Relaxed structures from a DFT study of Rh(CH2CHCH) adsorbed on Rh(211)

They can include metastable forms and reference structures, such as a clean host or a free molecule. Learned potentials proposed many of the starting structures, and made any amorphous part.

A slab (C3H4Rh73), relaxed in rev-vdW-DF2 with the first 36 atoms held:
80
Lattice="10.4379 0 0 -2.0876 10.227 0 0 0 25" pbc="T T F"
Rh 9.394 0.852 6
Rh 7.307 2.557 6
Rh 5.219 4.261 6
Rh 3.131 5.966 6
Rh 1.044 7.67 6
Rh -1.044 9.375 6
Rh 3.479 0 6.778
Rh 1.392 1.704 6.778
Rh -0.696 3.409 6.778
Rh 7.654 5.114 6.778
Rh 5.567 6.818 6.778
Rh 3.479 8.523 6.778
Rh 5.915 0.852 7.556
Rh 3.827 2.557 7.556
Rh 1.74 4.261 7.556
Rh -0.348 5.966 7.556
Rh 8.002 7.67 7.556
Rh 5.915 9.375 7.556
Rh 0 0 8.334
Rh 8.35 1.704 8.334
Rh 6.263 3.409 8.334
Rh 4.175 5.114 8.334
Rh 2.088 6.818 8.334
Rh 0 8.523 8.334
Rh 2.436 0.852 9.112
Rh 0.348 2.557 9.112
Rh 8.698 4.261 9.112
Rh 6.611 5.966 9.112
Rh 4.523 7.67 9.112
Rh 2.436 9.375 9.112
Rh 6.959 0 9.89
Rh 4.871 1.704 9.89
Rh 2.783 3.409 9.89
Rh 0.696 5.114 9.89
Rh -1.392 6.818 9.89
Rh 6.959 8.523 9.89
Rh 9.377 0.844 10.646
Rh -1.058 9.36 10.649
Rh 7.291 2.547 10.657
Rh 5.214 4.254 10.655
Rh 3.125 5.95 10.655
Rh 1.033 7.653 10.652
Rh 1.374 1.683 11.405
Rh 9.722 3.388 11.411
Rh 7.639 5.099 11.407
Rh 5.553 6.799 11.403
Rh 3.466 8.499 11.409
Rh 1.375 10.205 11.404
Rh 5.916 0.85 12.186
Rh 3.826 2.553 12.18
Rh 1.739 4.258 12.183
Rh -0.338 5.963 12.178
Rh 8.002 7.666 12.196
Rh 5.919 9.368 12.187
Rh 10.411 0.016 12.985
Rh 8.346 1.702 13.027
Rh 6.264 3.413 13.046
Rh 4.179 5.116 13.045
Rh 2.086 6.811 13.029
Rh 0.027 8.506 12.992
Rh 2.411 0.827 13.75
Rh 0.337 2.545 13.714
Rh 8.695 4.271 13.708
Rh 6.601 5.967 13.708
Rh 4.53 7.665 13.696
Rh 2.433 9.364 13.71
Rh 4.829 1.654 14.417
Rh 2.745 3.354 14.415
Rh 0.677 5.058 14.418
Rh 4.824 10.196 14.421
Rh 9.035 6.749 14.502
Rh 6.937 8.557 14.516
Rh -1.092 9.363 15.21
C -1.015 7.571 16.279
H 6.596 7.19 16.615
C 6.992 8.217 16.603
H -0.04 7.395 16.751
C 8.414 8.336 16.924
H 6.341 8.921 17.135
H -1.745 8.933 17.808

A slab (C3H4Rh73), relaxed in rev-vdW-DF2 with the first 36 atoms held:
80
Lattice="10.4379 0 0 -2.0876 10.227 0 0 0 25" pbc="T T F"
Rh 9.394 0.852 6
Rh 7.307 2.557 6
Rh 5.219 4.261 6
Rh 3.131 5.966 6
Rh 1.044 7.67 6
Rh -1.044 9.375 6
Rh 3.479 0 6.778
Rh 1.392 1.704 6.778
Rh -0.696 3.409 6.778
Rh 7.654 5.114 6.778
Rh 5.567 6.818 6.778
Rh 3.479 8.523 6.778
Rh 5.915 0.852 7.556
Rh 3.827 2.557 7.556
Rh 1.74 4.261 7.556
Rh -0.348 5.966 7.556
Rh 8.002 7.67 7.556
Rh 5.915 9.375 7.556
Rh 0 0 8.334
Rh 8.35 1.704 8.334
Rh 6.263 3.409 8.334
Rh 4.175 5.114 8.334
Rh 2.088 6.818 8.334
Rh 0 8.523 8.334
Rh 2.436 0.852 9.112
Rh 0.348 2.557 9.112
Rh 8.698 4.261 9.112
Rh 6.611 5.966 9.112
Rh 4.523 7.67 9.112
Rh 2.436 9.375 9.112
Rh 6.959 0 9.89
Rh 4.871 1.704 9.89
Rh 2.783 3.409 9.89
Rh 0.696 5.114 9.89
Rh -1.392 6.818 9.89
Rh 6.959 8.523 9.89
Rh 3.112 5.953 10.647
Rh 1.029 7.658 10.644
Rh 9.385 0.842 10.651
Rh 7.297 2.538 10.652
Rh 5.204 4.249 10.655
Rh -1.058 9.363 10.658
Rh 1.377 1.682 11.398
Rh 9.728 3.387 11.401
Rh 7.64 5.091 11.403
Rh 5.548 6.799 11.402
Rh 3.46 8.503 11.41
Rh 1.371 10.204 11.41
Rh 5.904 0.86 12.204
Rh 3.833 2.555 12.183
Rh 1.749 4.244 12.197
Rh -0.338 5.963 12.181
Rh 7.998 7.67 12.178
Rh 5.909 9.374 12.18
Rh 8.349 1.707 13.045
Rh 6.261 3.406 12.999
Rh 4.199 5.116 12.99
Rh 2.073 6.842 13.022
Rh -0.004 8.513 13.031
Rh 8.344 10.224 13.038
Rh 2.422 0.838 13.692
Rh 0.317 2.542 13.695
Rh 8.704 4.26 13.696
Rh 6.623 5.956 13.71
Rh 2.429 9.37 13.72
Rh 4.512 7.656 13.752
Rh 0.685 5.125 14.435
Rh 9.015 6.779 14.42
Rh 6.926 8.476 14.416
Rh 4.847 10.179 14.418
Rh 4.859 1.708 14.466
Rh 2.685 3.32 14.495
Rh 3.186 5.812 15.203
H 5.843 3.825 15.796
C 5.332 2.917 16.141
C 3.061 4.153 16.338
C 3.958 3.049 16.536
H 5.955 2.253 16.753
H 2.208 4.187 17.038
H 3.578 2.262 17.201

A slab (C3H4Rh73), relaxed in rev-vdW-DF2 with the first 36 atoms held:
80
Lattice="10.4379 0 0 -2.0876 10.227 0 0 0 25" pbc="T T F"
Rh 9.394 0.852 6
Rh 7.307 2.557 6
Rh 5.219 4.261 6
Rh 3.131 5.966 6
Rh 1.044 7.67 6
Rh -1.044 9.375 6
Rh 3.479 0 6.778
Rh 1.392 1.704 6.778
Rh -0.696 3.409 6.778
Rh 7.654 5.114 6.778
Rh 5.567 6.818 6.778
Rh 3.479 8.523 6.778
Rh 5.915 0.852 7.556
Rh 3.827 2.557 7.556
Rh 1.74 4.261 7.556
Rh -0.348 5.966 7.556
Rh 8.002 7.67 7.556
Rh 5.915 9.375 7.556
Rh 0 0 8.334
Rh 8.35 1.704 8.334
Rh 6.263 3.409 8.334
Rh 4.175 5.114 8.334
Rh 2.088 6.818 8.334
Rh 0 8.523 8.334
Rh 2.436 0.852 9.112
Rh 0.348 2.557 9.112
Rh 8.698 4.261 9.112
Rh 6.611 5.966 9.112
Rh 4.523 7.67 9.112
Rh 2.436 9.375 9.112
Rh 6.959 0 9.89
Rh 4.871 1.704 9.89
Rh 2.783 3.409 9.89
Rh 0.696 5.114 9.89
Rh -1.392 6.818 9.89
Rh 6.959 8.523 9.89
Rh 5.207 4.249 10.645
Rh 9.385 0.835 10.655
Rh 7.294 2.54 10.657
Rh 3.121 5.948 10.659
Rh 1.033 7.658 10.665
Rh -1.048 9.367 10.662
Rh 1.369 1.688 11.402
Rh 9.715 3.392 11.419
Rh 7.641 5.091 11.388
Rh 5.545 6.798 11.396
Rh 3.464 8.498 11.406
Rh 1.379 10.211 11.396
Rh 5.919 0.838 12.183
Rh 3.821 2.551 12.175
Rh 1.737 4.264 12.188
Rh -0.362 5.978 12.207
Rh 7.993 7.656 12.187
Rh 5.935 9.359 12.203
Rh 0.014 0.005 13.038
Rh 8.36 1.683 13.022
Rh 6.284 3.364 12.988
Rh 4.155 5.138 13.039
Rh 2.084 6.814 13.031
Rh 0.006 8.522 13.048
Rh 2.442 0.852 13.702
Rh 0.348 2.546 13.704
Rh 6.59 5.909 13.725
Rh 4.502 7.679 13.705
Rh 2.425 9.382 13.706
Rh 8.71 4.227 13.753
Rh 4.857 1.693 14.445
Rh 0.701 5.057 14.426
Rh 4.83 10.19 14.421
Rh 2.784 3.39 14.451
Rh 9.03 6.802 14.491
Rh 6.902 8.502 14.459
Rh 5.254 4.202 15.172
C 7.281 5.022 15.472
H 7.604 3.953 15.64
C 7.835 7.4 16.245
H 6.734 7.71 16.224
C 8.049 5.973 16.256
H 8.772 5.57 16.977
H 8.408 8.002 16.955

A slab (C3H4Rh73), relaxed in rev-vdW-DF2 with the first 36 atoms held:
80
Lattice="10.4379 0 0 -2.0876 10.227 0 0 0 25" pbc="T T F"
Rh 9.394 0.852 6
Rh 7.307 2.557 6
Rh 5.219 4.261 6
Rh 3.131 5.966 6
Rh 1.044 7.67 6
Rh -1.044 9.375 6
Rh 3.479 0 6.778
Rh 1.392 1.704 6.778
Rh -0.696 3.409 6.778
Rh 7.654 5.114 6.778
Rh 5.567 6.818 6.778
Rh 3.479 8.523 6.778
Rh 5.915 0.852 7.556
Rh 3.827 2.557 7.556
Rh 1.74 4.261 7.556
Rh -0.348 5.966 7.556
Rh 8.002 7.67 7.556
Rh 5.915 9.375 7.556
Rh 0 0 8.334
Rh 8.35 1.704 8.334
Rh 6.263 3.409 8.334
Rh 4.175 5.114 8.334
Rh 2.088 6.818 8.334
Rh 0 8.523 8.334
Rh 2.436 0.852 9.112
Rh 0.348 2.557 9.112
Rh 8.698 4.261 9.112
Rh 6.611 5.966 9.112
Rh 4.523 7.67 9.112
Rh 2.436 9.375 9.112
Rh 6.959 0 9.89
Rh 4.871 1.704 9.89
Rh 2.783 3.409 9.89
Rh 0.696 5.114 9.89
Rh -1.392 6.818 9.89
Rh 6.959 8.523 9.89
Rh -1.061 9.366 10.641
Rh 9.382 0.839 10.658
Rh 7.299 2.547 10.652
Rh 5.21 4.244 10.654
Rh 3.12 5.95 10.659
Rh 1.027 7.664 10.651
Rh 1.375 1.68 11.407
Rh 9.723 3.388 11.398
Rh 7.638 5.092 11.402
Rh 5.551 6.792 11.405
Rh 3.46 8.506 11.397
Rh 1.372 10.202 11.418
Rh 5.905 0.854 12.184
Rh 3.825 2.558 12.184
Rh 1.737 4.256 12.185
Rh -0.354 5.969 12.159
Rh 8.016 7.662 12.19
Rh 5.915 9.371 12.18
Rh 8.351 1.701 13.041
Rh 6.261 3.407 13.043
Rh 4.173 5.098 13.023
Rh 2.105 6.816 12.979
Rh -2.08 10.207 13.03
Rh 0.001 8.545 13.087
Rh 2.425 0.875 13.723
Rh 0.33 2.522 13.685
Rh 8.69 4.244 13.696
Rh 6.604 5.954 13.701
Rh 4.546 7.668 13.705
Rh 2.431 9.364 13.759
Rh 4.83 1.681 14.423
Rh 9.044 6.776 14.434
Rh 6.938 8.479 14.419
Rh 4.843 10.191 14.413
Rh 2.754 3.458 14.53
Rh 0.62 5.034 14.479
Rh 1.168 7.472 15.214
H 3.712 6.602 15.732
C 1.818 4.477 16.039
C 2.843 6.837 16.368
H 1.339 3.719 16.685
C 1.931 5.786 16.656
H 3.026 7.597 17.134
H 1.323 5.904 17.564

A slab (C3H4Rh73), relaxed in rev-vdW-DF2 with the first 36 atoms held:
80
Lattice="10.4379 0 0 -2.0876 10.227 0 0 0 25" pbc="T T F"
Rh 9.394 0.852 6
Rh 7.307 2.557 6
Rh 5.219 4.261 6
Rh 3.131 5.966 6
Rh 1.044 7.67 6
Rh -1.044 9.375 6
Rh 3.479 0 6.778
Rh 1.392 1.704 6.778
Rh -0.696 3.409 6.778
Rh 7.654 5.114 6.778
Rh 5.567 6.818 6.778
Rh 3.479 8.523 6.778
Rh 5.915 0.852 7.556
Rh 3.827 2.557 7.556
Rh 1.74 4.261 7.556
Rh -0.348 5.966 7.556
Rh 8.002 7.67 7.556
Rh 5.915 9.375 7.556
Rh 0 0 8.334
Rh 8.35 1.704 8.334
Rh 6.263 3.409 8.334
Rh 4.175 5.114 8.334
Rh 2.088 6.818 8.334
Rh 0 8.523 8.334
Rh 2.436 0.852 9.112
Rh 0.348 2.557 9.112
Rh 8.698 4.261 9.112
Rh 6.611 5.966 9.112
Rh 4.523 7.67 9.112
Rh 2.436 9.375 9.112
Rh 6.959 0 9.89
Rh 4.871 1.704 9.89
Rh 2.783 3.409 9.89
Rh 0.696 5.114 9.89
Rh -1.392 6.818 9.89
Rh 6.959 8.523 9.89
Rh 9.381 0.843 10.65
Rh 7.288 2.551 10.633
Rh 5.205 4.253 10.66
Rh 3.122 5.96 10.661
Rh 1.033 7.66 10.656
Rh -1.06 9.367 10.669
Rh 1.378 1.681 11.415
Rh 9.72 3.384 11.407
Rh 7.633 5.09 11.404
Rh 5.55 6.801 11.39
Rh 3.455 8.506 11.405
Rh 1.376 10.204 11.406
Rh 5.92 0.848 12.182
Rh 3.825 2.548 12.179
Rh 1.727 4.249 12.182
Rh -0.347 5.962 12.176
Rh 7.998 7.663 12.181
Rh 5.907 9.367 12.175
Rh 8.34 1.735 13.003
Rh 6.263 3.399 13.025
Rh 4.169 5.108 13.046
Rh 2.09 6.827 13.048
Rh -0.003 8.53 13.029
Rh 8.351 10.204 13.015
Rh 8.696 4.257 13.708
Rh 6.593 5.952 13.695
Rh 4.516 7.659 13.698
Rh 2.412 9.381 13.701
Rh 2.442 0.849 13.824
Rh 0.338 2.534 13.834
Rh 4.907 1.66 14.429
Rh 2.815 3.442 14.44
Rh 0.648 5.126 14.417
Rh 9.006 6.772 14.414
Rh 6.911 8.453 14.44
Rh 4.869 10.205 14.443
Rh 9.353 0.706 15.206
C 1.533 1.787 15.386
H 2.145 2.608 15.966
H -1.1 9.31 15.965
C 0.66 1.191 16.397
C -1.722 10.032 16.505
H 0.382 1.852 17.23
H 8.256 9.669 17.427
